Relaxed point defects in Fe2CoAl8 (C2/m)

Each is one defect in a periodic cell, named by the atoms that it adds and removes. Nearby atoms may have rearranged, and its site needn't be the most stable one. Unless it was free, the lattice is the bulk crystal's, which may come from another functional.

One Fe vacancy (Al48Co6Fe11, net moment 1.2 μB), relaxed in r2SCAN:
65
Lattice="2.8799 -0.0202 -9.4403 -6.701 6.0686 -4.7563 -1.3978 12.2241 4.7591" pbc="T T T"
Al -3.122 6.033 -11.968
Fe -1.832 4.007 -10.44
Fe -1.832 8.107 -10.429
Al -4.285 8.11 -10.326
Al -4.302 12.168 -10.319
Al 0.461 4.065 -9.576
Al -2.829 10.151 -9.36
Al -2.849 6.07 -9.343
Al 1.909 2.004 -8.589
Fe -0.552 6.086 -8.484
Al -1.865 4.029 -7.916
Al -1.865 8.121 -7.903
Al -1.846 12.176 -7.891
Al -4.59 6.04 -7.202
Al -4.485 9.978 -7.211
Al -4.48 14.268 -7.187
Al 0.728 4.065 -6.963
Al 0.733 8.146 -6.948
Al -2.001 6.08 -6.321
Al -1.896 10.153 -6.271
Al -1.908 14.206 -6.25
Fe -3.283 4.015 -5.718
Fe -3.255 8.136 -5.722
Fe -3.238 12.172 -5.685
Al -5.678 8.09 -5.565
Al -5.736 12.169 -5.636
Al -5.677 16.256 -5.569
Al -1.028 4.081 -4.819
Co -6.677 6.063 -4.791
Al -1.009 8.082 -4.802
Al -0.959 12.193 -4.789
Co 1.393 4.074 -4.671
Co 1.407 8.114 -4.652
Al -4.165 6.076 -4.626
Al -4.249 10.166 -4.633
Al -4.232 14.204 -4.613
Al 0.453 1.992 -3.902
Al 0.497 10.2 -3.859
Al 0.543 6.086 -3.701
Fe -1.961 10.131 -3.738
Fe -1.933 14.241 -3.727
Al -3.314 4.034 -3.188
Al -3.285 8.121 -3.188
Al -3.274 12.189 -3.163
Al -5.94 10.121 -2.5
Al -5.926 14.216 -2.483
Al -0.632 3.83 -2.23
Al -0.623 8.374 -2.214
Al -0.705 12.235 -2.197
Al -3.371 10.163 -1.552
Al -3.518 6.086 -1.518
Al -3.343 14.23 -1.538
Fe -4.697 12.185 -0.972
Al -7.12 16.235 -0.842
Al -2.409 8.103 -0.124
Al -2.422 12.196 -0.077
Co 0.004 4.062 0.034
Co 0.023 8.14 0.04
Co 0.031 12.209 0.041
Al -5.696 14.207 0.099
Al -0.949 6.105 0.906
Al -0.958 10.17 0.871
Fe -3.409 10.16 0.965
Fe -3.398 14.274 0.992
Al -2.149 12.24 2.504

One Co vacancy (Al48Co5Fe12, net moment 0.1 μB), relaxed in r2SCAN:
65
Lattice="2.8799 -0.0202 -9.4403 -6.701 6.0686 -4.7563 -1.3978 12.2241 4.7591" pbc="T T T"
Al -3.16 6.037 -11.997
Fe -1.835 4.022 -10.435
Fe -1.822 8.097 -10.431
Al -4.289 8.088 -10.35
Al -4.252 12.179 -10.299
Al 0.442 4.033 -9.541
Co -5.242 10.13 -9.468
Co -5.227 14.253 -9.454
Al -2.826 6.064 -9.37
Al -2.799 10.136 -9.347
Al 1.904 2.008 -8.536
Fe -0.533 6.083 -8.473
Al -1.868 4.039 -7.907
Al -1.857 8.102 -7.896
Al -1.825 12.183 -7.87
Al -4.514 6.049 -7.226
Al -4.517 10.181 -7.218
Al -4.501 14.147 -7.201
Al 0.718 4.13 -6.957
Al 0.731 8.14 -6.949
Al -1.908 6.081 -6.274
Al -1.941 10.146 -6.271
Al -1.919 14.22 -6.257
Fe -3.278 4.063 -5.698
Al -5.716 8.106 -5.658
Fe -3.27 8.084 -5.684
Fe -3.278 12.177 -5.696
Al -5.71 12.164 -5.572
Al -5.705 16.255 -5.611
Al -0.982 4.043 -4.817
Al -0.976 8.135 -4.803
Al -0.996 12.189 -4.83
Co 1.44 -0.01 -4.72
Al -4.223 6.083 -4.607
Al -4.242 10.137 -4.634
Al -4.237 14.23 -4.62
Al 0.492 6.109 -3.866
Al 0.486 2.018 -3.826
Fe -1.949 10.189 -3.754
Al 0.497 10.166 -3.78
Fe -1.941 6.095 -3.742
Fe -1.941 14.21 -3.739
Al -3.3 4.052 -3.181
Al -3.278 8.126 -3.167
Al -3.311 12.191 -3.164
Al -5.95 10.132 -2.488
Al -5.937 14.143 -2.48
Al -0.718 4.126 -2.236
Al -0.702 8.092 -2.22
Al -0.705 12.223 -2.211
Al -3.394 6.09 -1.567
Al -3.362 10.171 -1.542
Al -3.351 14.234 -1.531
Fe -4.686 12.189 -0.965
Al -7.123 16.265 -0.902
Al -2.42 8.136 -0.091
Al -2.393 12.209 -0.067
Co 0.008 4.02 0.017
Co 0.023 8.142 0.031
Al -5.661 14.239 0.103
Al -0.967 6.093 0.861
Al -0.93 10.185 0.912
Fe -3.397 10.176 0.993
Fe -3.383 14.251 0.998
Al -2.059 12.236 2.559

One Al vacancy (Al47Co6Fe12, net moment 4.1 μB), relaxed in r2SCAN:
65
Lattice="2.8799 -0.0202 -9.4403 -6.701 6.0686 -4.7563 -1.3978 12.2241 4.7591" pbc="T T T"
Al -2.913 6.022 -12.045
Fe -1.819 4.024 -10.426
Fe -1.818 8.084 -10.419
Al -4.275 8.09 -10.32
Al -4.305 12.165 -10.329
Al 0.465 4.052 -9.529
Al -2.853 6.068 -9.359
Al -2.827 10.147 -9.335
Al 1.91 2.007 -8.569
Fe -0.55 6.083 -8.448
Al -1.871 4.029 -7.923
Al -1.856 8.113 -7.907
Al -1.815 12.184 -7.88
Al -4.567 6.051 -7.167
Al -4.528 9.987 -7.193
Al -4.482 14.294 -7.175
Al 0.695 4.07 -6.933
Al 0.735 8.158 -6.927
Al -1.987 6.073 -6.293
Al -1.875 10.151 -6.288
Al -1.904 14.235 -6.254
Fe -3.283 4.022 -5.725
Fe -3.238 8.134 -5.701
Fe -3.224 12.172 -5.673
Al -5.742 12.175 -5.641
Al -5.67 16.274 -5.566
Al -5.654 8.071 -5.503
Al -1.022 4.101 -4.777
Co -6.678 6.055 -4.776
Fe -4.167 6.07 -4.766
Al -0.987 8.062 -4.783
Al -0.952 12.194 -4.785
Co 1.41 4.068 -4.676
Co -6.687 10.122 -4.722
Co -6.669 14.213 -4.712
Co 1.425 8.12 -4.644
Al -4.267 10.192 -4.602
Al -4.226 14.196 -4.603
Al 0.448 2 -3.901
Fe -1.985 10.073 -3.758
Al 0.485 10.191 -3.843
Al 0.578 6.08 -3.679
Fe -1.926 14.235 -3.719
Al -3.426 4.105 -3.223
Al -3.382 8.035 -3.214
Al -3.223 12.183 -3.141
Al -5.973 10.109 -2.482
Al -5.931 14.222 -2.478
Al -0.697 3.761 -2.189
Al -0.647 8.362 -2.193
Al -0.62 12.273 -2.18
Al -3.386 10.127 -1.564
Al -3.43 6.078 -1.458
Al -3.326 14.234 -1.533
Fe -4.688 12.171 -0.972
Al -7.098 16.25 -0.785
Al -2.4 8.112 -0.088
Al -2.417 12.188 -0.088
Co 0.012 12.207 0.097
Al -5.695 14.18 0.105
Al -0.94 6.102 0.921
Al -0.945 10.163 0.893
Fe -3.398 10.161 0.97
Fe -3.412 14.316 1.005
Al -2.119 12.226 2.497
